Relaxed structures from a DFT study of an adlayer of dmpd on Ru(0001)

They can include metastable forms and reference structures, such as a clean host or a free molecule. Learned potentials proposed many of the starting structures, and made any amorphous part.

A slab (C7H11Ru100), relaxed in rev-vdW-DF2 with the first 50 atoms held:
118
Lattice="13.5531 0 0 -6.7765 11.7373 0 0 0 27.5" pbc="T T F"
Ru 0 1.565 6
Ru 2.711 1.565 6
Ru 5.421 1.565 6
Ru 8.132 1.565 6
Ru 10.842 1.565 6
Ru -1.355 3.912 6
Ru 1.355 3.912 6
Ru 4.066 3.912 6
Ru 6.777 3.912 6
Ru 9.487 3.912 6
Ru -2.711 6.26 6
Ru 0 6.26 6
Ru 2.711 6.26 6
Ru 5.421 6.26 6
Ru 8.132 6.26 6
Ru -4.066 8.607 6
Ru -1.355 8.607 6
Ru 1.355 8.607 6
Ru 4.066 8.607 6
Ru 6.776 8.607 6
Ru -5.421 10.955 6
Ru -2.711 10.955 6
Ru 0 10.955 6
Ru 2.711 10.955 6
Ru 5.421 10.955 6
Ru 1.355 0.782 8.138
Ru 4.066 0.782 8.138
Ru 6.777 0.782 8.138
Ru 9.487 0.782 8.138
Ru 12.198 0.782 8.138
Ru 0 3.13 8.138
Ru 2.711 3.13 8.138
Ru 5.421 3.13 8.138
Ru 8.132 3.13 8.138
Ru 10.843 3.13 8.138
Ru -1.355 5.477 8.138
Ru 1.355 5.477 8.138
Ru 4.066 5.477 8.138
Ru 6.777 5.477 8.138
Ru 9.487 5.477 8.138
Ru -2.711 7.825 8.138
Ru 0 7.825 8.138
Ru 2.711 7.825 8.138
Ru 5.421 7.825 8.138
Ru 8.132 7.825 8.138
Ru -4.066 10.172 8.138
Ru -1.355 10.172 8.138
Ru 1.355 10.172 8.138
Ru 4.066 10.172 8.138
Ru 6.777 10.172 8.138
Ru 1.359 8.596 10.231
Ru -2.718 10.953 10.248
Ru -0.003 1.567 10.271
Ru 2.706 1.574 10.275
Ru 5.42 1.567 10.29
Ru 8.131 1.57 10.276
Ru 10.84 1.566 10.281
Ru -1.358 3.916 10.276
Ru 1.359 3.914 10.278
Ru 4.066 3.918 10.27
Ru 6.777 3.917 10.275
Ru 9.485 3.913 10.276
Ru -2.713 6.262 10.277
Ru -0.006 6.252 10.277
Ru 2.714 6.262 10.281
Ru 5.423 6.26 10.272
Ru 8.128 6.259 10.276
Ru -4.069 8.613 10.279
Ru -1.354 8.615 10.283
Ru 4.062 8.605 10.275
Ru 6.775 8.606 10.27
Ru 0.007 10.949 10.264
Ru -5.426 10.955 10.277
Ru 2.705 10.955 10.269
Ru 5.423 10.953 10.278
Ru 1.312 0.809 12.329
Ru 9.509 0.803 12.332
Ru 12.198 0.776 12.339
Ru 0.001 3.134 12.338
Ru 2.717 3.138 12.338
Ru 5.423 3.142 12.336
Ru 8.129 3.132 12.343
Ru 10.84 3.131 12.338
Ru 1.354 5.446 12.336
Ru -1.356 5.479 12.338
Ru 4.064 5.483 12.338
Ru 6.777 5.477 12.341
Ru 9.482 5.481 12.34
Ru -2.722 7.778 12.334
Ru -0.003 7.796 12.35
Ru 5.427 7.826 12.338
Ru 8.13 7.823 12.338
Ru 4.095 10.189 12.328
Ru 6.778 10.167 12.338
Ru 4.039 0.822 12.364
Ru 6.799 0.823 12.352
Ru 2.742 7.812 12.354
Ru -4.109 10.162 12.367
Ru 1.384 10.178 12.415
Ru -1.391 10.171 12.457
C 1.211 8.785 14.139
C -2.704 11.007 14.082
H 4.11 0.393 14.323
H 0.301 8.111 14.282
C -0.251 10.838 14.353
H 6.568 0.214 14.495
C 1.053 10.185 14.531
H -3.686 10.611 14.458
H 2.09 8.272 14.581
C -1.553 10.237 14.576
H -2.658 8.486 15.204
H 8.877 0.182 15.287
H 3.069 10.426 15.282
C 2.059 10.83 15.448
C -1.821 9.116 15.547
H -0.952 8.471 15.719
H -2.105 9.552 16.521
H 1.782 10.653 16.504

A slab (C7H11Ru100), relaxed in rev-vdW-DF2 with the first 50 atoms held:
118
Lattice="13.5531 0 0 -6.7765 11.7373 0 0 0 27.5" pbc="T T F"
Ru 0 1.565 6
Ru 2.711 1.565 6
Ru 5.421 1.565 6
Ru 8.132 1.565 6
Ru 10.842 1.565 6
Ru -1.355 3.912 6
Ru 1.355 3.912 6
Ru 4.066 3.912 6
Ru 6.777 3.912 6
Ru 9.487 3.912 6
Ru -2.711 6.26 6
Ru 0 6.26 6
Ru 2.711 6.26 6
Ru 5.421 6.26 6
Ru 8.132 6.26 6
Ru -4.066 8.607 6
Ru -1.355 8.607 6
Ru 1.355 8.607 6
Ru 4.066 8.607 6
Ru 6.776 8.607 6
Ru -5.421 10.955 6
Ru -2.711 10.955 6
Ru 0 10.955 6
Ru 2.711 10.955 6
Ru 5.421 10.955 6
Ru 1.355 0.782 8.138
Ru 4.066 0.782 8.138
Ru 6.777 0.782 8.138
Ru 9.487 0.782 8.138
Ru 12.198 0.782 8.138
Ru 0 3.13 8.138
Ru 2.711 3.13 8.138
Ru 5.421 3.13 8.138
Ru 8.132 3.13 8.138
Ru 10.843 3.13 8.138
Ru -1.355 5.477 8.138
Ru 1.355 5.477 8.138
Ru 4.066 5.477 8.138
Ru 6.777 5.477 8.138
Ru 9.487 5.477 8.138
Ru -2.711 7.825 8.138
Ru 0 7.825 8.138
Ru 2.711 7.825 8.138
Ru 5.421 7.825 8.138
Ru 8.132 7.825 8.138
Ru -4.066 10.172 8.138
Ru -1.355 10.172 8.138
Ru 1.355 10.172 8.138
Ru 4.066 10.172 8.138
Ru 6.777 10.172 8.138
Ru 0.001 1.568 10.274
Ru 2.712 1.567 10.276
Ru 5.419 1.567 10.27
Ru 8.132 1.569 10.277
Ru 10.844 1.565 10.281
Ru -1.357 3.913 10.286
Ru 1.36 3.915 10.279
Ru 4.066 3.912 10.273
Ru 6.775 3.912 10.272
Ru 9.487 3.906 10.272
Ru -2.704 6.257 10.258
Ru -0.008 6.26 10.27
Ru 2.707 6.264 10.266
Ru 5.422 6.26 10.271
Ru 8.129 6.255 10.272
Ru -4.069 8.605 10.276
Ru -1.364 8.609 10.264
Ru 1.358 8.607 10.269
Ru 4.07 8.607 10.28
Ru 6.774 8.608 10.279
Ru -5.422 10.956 10.278
Ru -2.714 10.956 10.279
Ru 0.001 10.961 10.276
Ru 2.712 10.956 10.282
Ru 5.423 10.957 10.277
Ru 1.359 0.785 12.342
Ru 4.063 0.786 12.338
Ru 6.779 0.822 12.338
Ru 9.484 0.782 12.34
Ru 12.202 0.785 12.341
Ru 0.003 3.134 12.341
Ru 2.711 3.134 12.342
Ru 5.423 3.126 12.341
Ru 8.135 3.132 12.335
Ru 10.845 3.118 12.34
Ru 1.38 5.458 12.332
Ru 4.065 5.481 12.338
Ru 6.736 5.46 12.334
Ru 2.751 7.805 12.332
Ru 5.421 7.825 12.34
Ru -4.09 10.219 12.336
Ru 4.077 10.171 12.341
Ru 6.775 10.178 12.339
Ru -1.327 5.435 12.355
Ru 9.461 5.455 12.363
Ru 0.03 7.838 12.403
Ru 8.099 7.815 12.361
Ru -2.755 7.85 12.437
Ru -1.348 10.217 12.353
Ru 1.379 10.193 12.353
C -4 6.98 14.118
C -0.101 9.239 14.155
H 9.616 5.861 14.347
C -1.532 7.163 14.349
H -1.012 9.899 14.307
H -1.486 6.053 14.499
H 8.59 7.365 14.529
C -0.242 7.832 14.526
C -2.837 7.762 14.562
H 0.776 9.753 14.598
H 0.83 6.093 15.243
H 1.799 7.588 15.212
H -3.928 9.525 15.188
C 0.794 7.183 15.408
C -3.102 8.882 15.538
H -2.231 9.518 15.729
H 0.552 7.357 16.473
H -3.407 8.442 16.505

A slab (C7H11Ru100), relaxed in rev-vdW-DF2 with the first 50 atoms held:
118
Lattice="13.5531 0 0 -6.7765 11.7373 0 0 0 27.5" pbc="T T F"
Ru 0 1.565 6
Ru 2.711 1.565 6
Ru 5.421 1.565 6
Ru 8.132 1.565 6
Ru 10.842 1.565 6
Ru -1.355 3.912 6
Ru 1.355 3.912 6
Ru 4.066 3.912 6
Ru 6.777 3.912 6
Ru 9.487 3.912 6
Ru -2.711 6.26 6
Ru 0 6.26 6
Ru 2.711 6.26 6
Ru 5.421 6.26 6
Ru 8.132 6.26 6
Ru -4.066 8.607 6
Ru -1.355 8.607 6
Ru 1.355 8.607 6
Ru 4.066 8.607 6
Ru 6.776 8.607 6
Ru -5.421 10.955 6
Ru -2.711 10.955 6
Ru 0 10.955 6
Ru 2.711 10.955 6
Ru 5.421 10.955 6
Ru 1.355 0.782 8.138
Ru 4.066 0.782 8.138
Ru 6.777 0.782 8.138
Ru 9.487 0.782 8.138
Ru 12.198 0.782 8.138
Ru 0 3.13 8.138
Ru 2.711 3.13 8.138
Ru 5.421 3.13 8.138
Ru 8.132 3.13 8.138
Ru 10.843 3.13 8.138
Ru -1.355 5.477 8.138
Ru 1.355 5.477 8.138
Ru 4.066 5.477 8.138
Ru 6.777 5.477 8.138
Ru 9.487 5.477 8.138
Ru -2.711 7.825 8.138
Ru 0 7.825 8.138
Ru 2.711 7.825 8.138
Ru 5.421 7.825 8.138
Ru 8.132 7.825 8.138
Ru -4.066 10.172 8.138
Ru -1.355 10.172 8.138
Ru 1.355 10.172 8.138
Ru 4.066 10.172 8.138
Ru 6.777 10.172 8.138
Ru 5.429 1.552 10.248
Ru 8.139 1.57 10.236
Ru -0.002 1.567 10.272
Ru 2.706 1.563 10.275
Ru 10.842 1.564 10.279
Ru -1.359 3.912 10.277
Ru 1.347 3.912 10.264
Ru 4.06 3.905 10.275
Ru 6.775 3.913 10.282
Ru 9.492 3.921 10.279
Ru -2.717 6.261 10.277
Ru -0.005 6.265 10.277
Ru 2.704 6.264 10.274
Ru 5.42 6.266 10.28
Ru 8.129 6.261 10.279
Ru -4.069 8.611 10.279
Ru -1.355 8.607 10.281
Ru 1.358 8.61 10.277
Ru 4.067 8.61 10.274
Ru 6.774 8.61 10.275
Ru -2.715 10.944 10.278
Ru -5.425 10.954 10.275
Ru -0.004 10.957 10.267
Ru 2.709 10.96 10.273
Ru 5.423 10.953 10.274
Ru 1.336 0.78 12.335
Ru 9.511 0.767 12.339
Ru 12.196 0.783 12.339
Ru -0.011 3.123 12.337
Ru 10.87 3.138 12.338
Ru -1.362 5.481 12.339
Ru 1.327 5.501 12.327
Ru 4.064 5.508 12.328
Ru 6.786 5.508 12.335
Ru 9.484 5.478 12.341
Ru -2.714 7.826 12.342
Ru 0.005 7.828 12.343
Ru 2.711 7.834 12.342
Ru 5.418 7.832 12.344
Ru 8.128 7.824 12.342
Ru -1.359 10.14 12.335
Ru 1.359 10.147 12.329
Ru -4.07 10.171 12.342
Ru 4.066 10.174 12.339
Ru 6.779 10.179 12.342
Ru 4.044 0.763 12.357
Ru 6.799 0.757 12.419
Ru 8.145 3.148 12.36
Ru 2.698 3.17 12.384
Ru 5.379 3.162 12.401
C 7.737 1.696 14.2
C 5.188 1.845 14.228
H 4.288 1.135 14.309
H 7.83 2.83 14.292
C 3.349 3.507 14.429
C 6.442 1.115 14.509
C 4.804 3.206 14.542
H 8.598 1.22 14.693
H 3.103 4.503 14.828
H 2.691 2.758 14.908
H -1.291 11.052 15.248
H 5.419 5.133 15.3
H 0.485 11.049 15.39
H 6.679 3.895 15.465
C 5.597 4.066 15.5
C -0.411 11.682 15.46
H 6.276 0.31 16.5
H 5.254 3.86 16.531

A slab (C7H11Ru100), relaxed in rev-vdW-DF2 with the first 50 atoms held:
118
Lattice="13.5531 0 0 -6.7765 11.7373 0 0 0 27.5" pbc="T T F"
Ru 0 1.565 6
Ru 2.711 1.565 6
Ru 5.421 1.565 6
Ru 8.132 1.565 6
Ru 10.842 1.565 6
Ru -1.355 3.912 6
Ru 1.355 3.912 6
Ru 4.066 3.912 6
Ru 6.777 3.912 6
Ru 9.487 3.912 6
Ru -2.711 6.26 6
Ru 0 6.26 6
Ru 2.711 6.26 6
Ru 5.421 6.26 6
Ru 8.132 6.26 6
Ru -4.066 8.607 6
Ru -1.355 8.607 6
Ru 1.355 8.607 6
Ru 4.066 8.607 6
Ru 6.776 8.607 6
Ru -5.421 10.955 6
Ru -2.711 10.955 6
Ru 0 10.955 6
Ru 2.711 10.955 6
Ru 5.421 10.955 6
Ru 1.355 0.782 8.138
Ru 4.066 0.782 8.138
Ru 6.777 0.782 8.138
Ru 9.487 0.782 8.138
Ru 12.198 0.782 8.138
Ru 0 3.13 8.138
Ru 2.711 3.13 8.138
Ru 5.421 3.13 8.138
Ru 8.132 3.13 8.138
Ru 10.843 3.13 8.138
Ru -1.355 5.477 8.138
Ru 1.355 5.477 8.138
Ru 4.066 5.477 8.138
Ru 6.777 5.477 8.138
Ru 9.487 5.477 8.138
Ru -2.711 7.825 8.138
Ru 0 7.825 8.138
Ru 2.711 7.825 8.138
Ru 5.421 7.825 8.138
Ru 8.132 7.825 8.138
Ru -4.066 10.172 8.138
Ru -1.355 10.172 8.138
Ru 1.355 10.172 8.138
Ru 4.066 10.172 8.138
Ru 6.777 10.172 8.138
Ru 0.002 1.563 10.273
Ru 2.711 1.564 10.289
Ru 5.419 1.564 10.289
Ru 8.128 1.564 10.274
Ru 10.841 1.568 10.27
Ru -1.358 3.91 10.275
Ru 1.353 3.915 10.278
Ru 4.065 3.913 10.277
Ru 6.776 3.917 10.276
Ru 9.488 3.911 10.274
Ru -2.71 6.262 10.27
Ru 0.001 6.268 10.275
Ru 2.713 6.261 10.276
Ru 5.421 6.262 10.276
Ru 8.131 6.267 10.275
Ru -4.067 8.606 10.272
Ru -1.356 8.606 10.273
Ru 1.351 8.601 10.274
Ru 4.065 8.602 10.278
Ru 6.781 8.6 10.274
Ru -5.422 10.95 10.273
Ru -2.712 10.956 10.273
Ru 0 10.95 10.272
Ru 2.72 10.951 10.262
Ru 5.411 10.95 10.261
Ru 4.065 0.781 12.342
Ru 2.712 3.139 12.342
Ru 5.418 3.138 12.341
Ru 0.009 3.173 12.332
Ru 8.119 3.174 12.331
Ru 10.84 3.184 12.332
Ru -1.353 5.48 12.338
Ru 1.354 5.479 12.34
Ru 4.067 5.478 12.34
Ru 6.782 5.48 12.342
Ru 9.489 5.48 12.339
Ru -2.711 7.824 12.34
Ru -0.003 7.828 12.338
Ru 2.715 7.813 12.337
Ru 5.416 7.813 12.338
Ru 8.131 7.826 12.339
Ru 4.069 10.116 12.339
Ru -4.032 10.159 12.338
Ru -1.386 10.161 12.337
Ru 1.385 0.774 12.357
Ru 6.748 0.777 12.353
Ru 9.452 0.823 12.425
Ru 12.23 0.821 12.426
Ru 1.343 10.153 12.364
Ru 6.795 10.151 12.363
C 1.588 11.633 14.177
C 6.558 11.638 14.169
C 10.851 0.093 14.317
H 6.481 10.516 14.349
H 4.076 10.698 14.334
H 1.67 10.511 14.35
H 0.728 0.276 14.603
H 7.42 0.267 14.615
C 9.54 0.683 14.564
C 12.16 0.686 14.562
H 9.87 2.764 15.173
H 11.814 2.761 15.18
C 12.415 1.884 15.448
H -0.083 2.184 15.362
H 8.227 2.162 15.394
C 9.287 1.878 15.454
H 9.517 1.631 16.506
H 12.212 1.634 16.505

A slab (C7H11Ru100), relaxed in rev-vdW-DF2 with the first 50 atoms held:
118
Lattice="13.5531 0 0 -6.7765 11.7373 0 0 0 27.5" pbc="T T F"
Ru 0 1.565 6
Ru 2.711 1.565 6
Ru 5.421 1.565 6
Ru 8.132 1.565 6
Ru 10.842 1.565 6
Ru -1.355 3.912 6
Ru 1.355 3.912 6
Ru 4.066 3.912 6
Ru 6.777 3.912 6
Ru 9.487 3.912 6
Ru -2.711 6.26 6
Ru 0 6.26 6
Ru 2.711 6.26 6
Ru 5.421 6.26 6
Ru 8.132 6.26 6
Ru -4.066 8.607 6
Ru -1.355 8.607 6
Ru 1.355 8.607 6
Ru 4.066 8.607 6
Ru 6.776 8.607 6
Ru -5.421 10.955 6
Ru -2.711 10.955 6
Ru 0 10.955 6
Ru 2.711 10.955 6
Ru 5.421 10.955 6
Ru 1.355 0.782 8.138
Ru 4.066 0.782 8.138
Ru 6.777 0.782 8.138
Ru 9.487 0.782 8.138
Ru 12.198 0.782 8.138
Ru 0 3.13 8.138
Ru 2.711 3.13 8.138
Ru 5.421 3.13 8.138
Ru 8.132 3.13 8.138
Ru 10.843 3.13 8.138
Ru -1.355 5.477 8.138
Ru 1.355 5.477 8.138
Ru 4.066 5.477 8.138
Ru 6.777 5.477 8.138
Ru 9.487 5.477 8.138
Ru -2.711 7.825 8.138
Ru 0 7.825 8.138
Ru 2.711 7.825 8.138
Ru 5.421 7.825 8.138
Ru 8.132 7.825 8.138
Ru -4.066 10.172 8.138
Ru -1.355 10.172 8.138
Ru 1.355 10.172 8.138
Ru 4.066 10.172 8.138
Ru 6.777 10.172 8.138
Ru 9.486 3.918 10.248
Ru 5.426 10.953 10.248
Ru -0.002 1.564 10.265
Ru 2.711 1.562 10.278
Ru 5.419 1.564 10.27
Ru 8.125 1.563 10.281
Ru 10.857 1.573 10.264
Ru -1.356 3.912 10.265
Ru 1.358 3.914 10.28
Ru 4.069 3.91 10.275
Ru 6.768 3.912 10.277
Ru -2.717 6.258 10.277
Ru -0.003 6.262 10.279
Ru 2.71 6.264 10.276
Ru 5.421 6.261 10.276
Ru 8.133 6.264 10.28
Ru -4.063 8.609 10.269
Ru -1.357 8.609 10.275
Ru 1.354 8.607 10.27
Ru 4.061 8.603 10.278
Ru 6.781 8.608 10.281
Ru -5.426 10.951 10.278
Ru -2.711 10.954 10.275
Ru -0.006 10.952 10.273
Ru 2.705 10.952 10.283
Ru 1.394 0.793 12.333
Ru 4.068 0.779 12.341
Ru 6.766 0.768 12.337
Ru 9.446 0.76 12.336
Ru 0.038 3.15 12.323
Ru 2.709 3.13 12.339
Ru 5.421 3.126 12.336
Ru -1.325 5.501 12.332
Ru 1.355 5.475 12.338
Ru 4.064 5.474 12.339
Ru 6.749 5.499 12.334
Ru -2.71 7.827 12.34
Ru -0.002 7.826 12.34
Ru 2.71 7.826 12.336
Ru 5.429 7.792 12.335
Ru 8.138 7.826 12.336
Ru -4.063 10.169 12.34
Ru -1.357 10.171 12.339
Ru 1.337 10.168 12.338
Ru 12.234 0.772 12.438
Ru 8.092 3.125 12.361
Ru 10.853 3.161 12.434
Ru 9.48 5.501 12.357
Ru 4.041 10.142 12.364
Ru 6.798 10.153 12.357
C 9.501 3.664 14.149
C 5.206 11.095 14.153
H 9.914 1.033 14.339
C 10.897 1.6 14.324
H 8.554 3.046 14.324
H 4.195 10.587 14.326
C 12.064 0.761 14.574
C 10.756 3.031 14.57
H 9.354 4.677 14.573
H 6.008 10.46 14.579
H 0.125 2.089 15.231
H -0.836 3.768 15.211
H 0.449 0.365 15.402
H -2.166 4.91 15.392
C -0.338 1.129 15.482
C -1.897 3.845 15.471
H -0.674 1.168 16.534
H -2.022 3.536 16.524

A slab (C21H33Ru100), relaxed in rev-vdW-DF2 with the first 50 atoms held:
154
Lattice="13.5531 0 0 -6.7765 11.7373 0 0 0 27.5" pbc="T T F"
Ru 0 1.565 6
Ru 2.711 1.565 6
Ru 5.421 1.565 6
Ru 8.132 1.565 6
Ru 10.842 1.565 6
Ru -1.355 3.912 6
Ru 1.355 3.912 6
Ru 4.066 3.912 6
Ru 6.777 3.912 6
Ru 9.487 3.912 6
Ru -2.711 6.26 6
Ru 0 6.26 6
Ru 2.711 6.26 6
Ru 5.421 6.26 6
Ru 8.132 6.26 6
Ru -4.066 8.607 6
Ru -1.355 8.607 6
Ru 1.355 8.607 6
Ru 4.066 8.607 6
Ru 6.776 8.607 6
Ru -5.421 10.955 6
Ru -2.711 10.955 6
Ru 0 10.955 6
Ru 2.711 10.955 6
Ru 5.421 10.955 6
Ru 1.355 0.782 8.138
Ru 4.066 0.782 8.138
Ru 6.777 0.782 8.138
Ru 9.487 0.782 8.138
Ru 12.198 0.782 8.138
Ru 0 3.13 8.138
Ru 2.711 3.13 8.138
Ru 5.421 3.13 8.138
Ru 8.132 3.13 8.138
Ru 10.843 3.13 8.138
Ru -1.355 5.477 8.138
Ru 1.355 5.477 8.138
Ru 4.066 5.477 8.138
Ru 6.777 5.477 8.138
Ru 9.487 5.477 8.138
Ru -2.711 7.825 8.138
Ru 0 7.825 8.138
Ru 2.711 7.825 8.138
Ru 5.421 7.825 8.138
Ru 8.132 7.825 8.138
Ru -4.066 10.172 8.138
Ru -1.355 10.172 8.138
Ru 1.355 10.172 8.138
Ru 4.066 10.172 8.138
Ru 6.777 10.172 8.138
Ru 2.715 1.572 10.23
Ru 10.847 1.559 10.231
Ru -0.009 6.26 10.23
Ru 4.067 8.614 10.25
Ru 0 1.562 10.27
Ru 5.43 1.571 10.278
Ru 8.13 1.576 10.283
Ru -1.358 3.913 10.27
Ru 1.359 3.913 10.269
Ru 4.057 3.914 10.28
Ru 6.769 3.907 10.251
Ru 9.493 3.898 10.261
Ru 8.131 6.25 10.282
Ru -2.708 6.251 10.28
Ru 2.699 6.264 10.26
Ru 5.413 6.266 10.283
Ru -4.057 8.602 10.25
Ru -1.364 8.611 10.278
Ru 1.366 8.604 10.284
Ru 6.786 8.612 10.284
Ru -2.719 10.947 10.284
Ru 2.712 10.944 10.279
Ru -5.412 10.963 10.261
Ru 0.001 10.954 10.28
Ru 5.426 10.96 10.28
Ru 6.773 0.736 12.326
Ru 4.089 0.789 12.341
Ru 9.489 0.762 12.341
Ru 12.203 0.775 12.325
Ru 0.002 3.128 12.308
Ru 2.716 3.13 12.327
Ru -1.357 5.478 12.328
Ru 4.042 5.462 12.327
Ru 9.514 5.459 12.327
Ru -0.016 7.834 12.342
Ru -1.311 10.184 12.325
Ru 1.324 10.202 12.327
Ru 6.781 10.202 12.328
Ru 1.341 0.815 12.448
Ru 5.387 3.139 12.36
Ru 10.886 3.123 12.449
Ru 1.34 5.446 12.442
Ru 6.749 5.505 12.352
Ru -2.695 7.787 12.359
Ru 5.467 7.833 12.354
Ru 8.125 7.779 12.354
Ru 4.093 10.197 12.358
Ru 8.082 3.128 12.468
Ru 2.739 7.868 12.472
Ru -4.035 10.125 12.468
C 6.672 3.972 14.101
C -4.067 8.483 14.099
C 4.164 8.661 14.096
C 2.655 1.25 14.173
C 10.6 1.765 14.174
C 0.293 6.364 14.168
H 3.7 0.796 14.272
H 9.684 1.086 14.273
H 6.723 5.088 14.345
H 0.164 7.495 14.276
H 8.494 7.966 14.343
H 5.109 8.061 14.34
C 9.106 3.795 14.355
C 2.798 6.641 14.354
C -5.132 10.678 14.351
H 5.68 3.592 14.469
H 9.137 4.911 14.479
C 1.595 5.825 14.548
H 3.749 6.055 14.477
H -3.24 7.815 14.466
H 4.329 9.713 14.46
H 7.438 10.147 14.473
C 1.54 0.39 14.551
H 11.457 1.258 14.645
H 2.666 2.245 14.647
C 7.813 3.185 14.579
C 10.413 3.161 14.554
H -0.575 5.872 14.637
C 2.916 8.065 14.583
C -3.959 9.864 14.58
H 6.742 1.399 15.165
H -1.879 9.83 15.173
H 1.908 9.884 15.178
H 0.269 1.919 15.407
H -1.181 3.489 15.415
H 0.902 3.957 15.393
H 13.165 0.264 15.507
C 7.546 2.056 15.541
H 2.664 4.214 15.501
H -2.281 4.891 15.512
C 2.074 8.857 15.549
C -2.851 10.197 15.546
C 0.533 0.865 15.566
C 11.328 3.792 15.571
C 1.682 4.711 15.559
H 8.43 1.438 15.736
H 1.095 8.402 15.742
H -2.758 11.272 15.741
H 7.215 2.478 16.508
H 2.605 8.927 16.517
H -3.055 9.7 16.513
H 0.937 0.758 16.591
H 11.029 3.496 16.595
H 1.57 5.111 16.585

A slab (C21H33Ru100), relaxed in rev-vdW-DF2 with the first 50 atoms held:
154
Lattice="13.5531 0 0 -6.7765 11.7373 0 0 0 27.5" pbc="T T F"
Ru 0 1.565 6
Ru 2.711 1.565 6
Ru 5.421 1.565 6
Ru 8.132 1.565 6
Ru 10.842 1.565 6
Ru -1.355 3.912 6
Ru 1.355 3.912 6
Ru 4.066 3.912 6
Ru 6.777 3.912 6
Ru 9.487 3.912 6
Ru -2.711 6.26 6
Ru 0 6.26 6
Ru 2.711 6.26 6
Ru 5.421 6.26 6
Ru 8.132 6.26 6
Ru -4.066 8.607 6
Ru -1.355 8.607 6
Ru 1.355 8.607 6
Ru 4.066 8.607 6
Ru 6.776 8.607 6
Ru -5.421 10.955 6
Ru -2.711 10.955 6
Ru 0 10.955 6
Ru 2.711 10.955 6
Ru 5.421 10.955 6
Ru 1.355 0.782 8.138
Ru 4.066 0.782 8.138
Ru 6.777 0.782 8.138
Ru 9.487 0.782 8.138
Ru 12.198 0.782 8.138
Ru 0 3.13 8.138
Ru 2.711 3.13 8.138
Ru 5.421 3.13 8.138
Ru 8.132 3.13 8.138
Ru 10.843 3.13 8.138
Ru -1.355 5.477 8.138
Ru 1.355 5.477 8.138
Ru 4.066 5.477 8.138
Ru 6.777 5.477 8.138
Ru 9.487 5.477 8.138
Ru -2.711 7.825 8.138
Ru 0 7.825 8.138
Ru 2.711 7.825 8.138
Ru 5.421 7.825 8.138
Ru 8.132 7.825 8.138
Ru -4.066 10.172 8.138
Ru -1.355 10.172 8.138
Ru 1.355 10.172 8.138
Ru 4.066 10.172 8.138
Ru 6.777 10.172 8.138
Ru 2.721 1.568 10.228
Ru 10.849 1.564 10.242
Ru -0.001 1.563 10.287
Ru 5.431 1.562 10.264
Ru 8.127 1.554 10.262
Ru -1.362 3.913 10.275
Ru 1.358 3.912 10.273
Ru 4.062 3.91 10.278
Ru 6.767 3.901 10.261
Ru 9.504 3.906 10.254
Ru -2.716 6.253 10.291
Ru 0.001 6.269 10.262
Ru 2.708 6.264 10.264
Ru 5.406 6.267 10.265
Ru 8.136 6.254 10.292
Ru -4.059 8.602 10.253
Ru -1.365 8.602 10.283
Ru 1.346 8.603 10.261
Ru 4.063 8.61 10.273
Ru 6.778 8.608 10.286
Ru -2.721 10.947 10.287
Ru 2.708 10.941 10.272
Ru -5.415 10.962 10.264
Ru -0.006 10.958 10.274
Ru 5.422 10.954 10.289
Ru 6.771 0.741 12.318
Ru 4.1 0.795 12.346
Ru 9.494 0.789 12.335
Ru 12.197 0.773 12.323
Ru -0.015 3.125 12.323
Ru 2.734 3.121 12.328
Ru 9.496 5.449 12.338
Ru 4.057 5.469 12.303
Ru 6.724 5.496 12.345
Ru 5.452 7.827 12.321
Ru -0.04 7.863 12.332
Ru -1.325 10.181 12.325
Ru 4.085 10.174 12.349
Ru 6.746 10.173 12.346
Ru 1.346 0.799 12.435
Ru 8.093 3.111 12.373
Ru 5.427 3.182 12.392
Ru 1.37 5.426 12.443
Ru -1.354 5.491 12.351
Ru -2.684 7.795 12.366
Ru 2.752 7.839 12.432
Ru 8.109 7.794 12.367
Ru 1.342 10.203 12.357
Ru 10.869 3.107 12.497
Ru -4.039 10.13 12.466
C 2.667 1.289 14.149
C -4.094 8.526 14.102
H 9.496 1.125 14.231
C 10.41 1.825 14.217
C 6.352 4.113 14.212
C 0.093 5.046 14.2
C 2.577 9.329 14.154
H 3.708 0.83 14.273
C 8.854 3.844 14.29
H 6.597 5.235 14.304
H -0.837 5.679 14.338
C 1.496 7.101 14.325
H 0.519 7.671 14.341
H 8.461 8.014 14.341
H 8.896 4.966 14.398
H 1.578 9.834 14.36
C -5.153 10.731 14.36
C 1.538 0.446 14.543
C 7.536 3.274 14.499
H -3.27 7.862 14.476
H 7.414 10.212 14.492
H 2.687 2.294 14.605
C 10.155 3.21 14.575
H -0.057 4.047 14.634
C 1.356 5.673 14.582
C 2.67 7.922 14.562
C -3.984 9.907 14.583
H 3.395 9.959 14.563
H 11.231 1.338 14.76
H 5.499 3.976 14.899
H 6.484 1.466 15.08
H 3.279 4.808 15.185
H 4.249 6.552 15.212
H -1.908 9.851 15.185
H 4.665 8.266 15.257
H 13.131 0.396 15.435
H 0.302 2.022 15.369
C 7.298 2.117 15.444
C 3.847 7.548 15.431
C 0.521 0.957 15.531
C 2.245 4.913 15.543
H 8.185 1.496 15.61
H -2.542 4.915 15.612
C -2.876 10.235 15.551
C 10.933 3.822 15.715
H 1.844 3.901 15.69
H -2.769 11.311 15.736
H -1.61 3.402 15.803
H 6.987 2.523 16.426
H 2.267 5.409 16.529
H 3.574 7.588 16.502
H -3.091 9.751 16.521
H 0.887 0.829 16.568
H 10.404 3.617 16.665
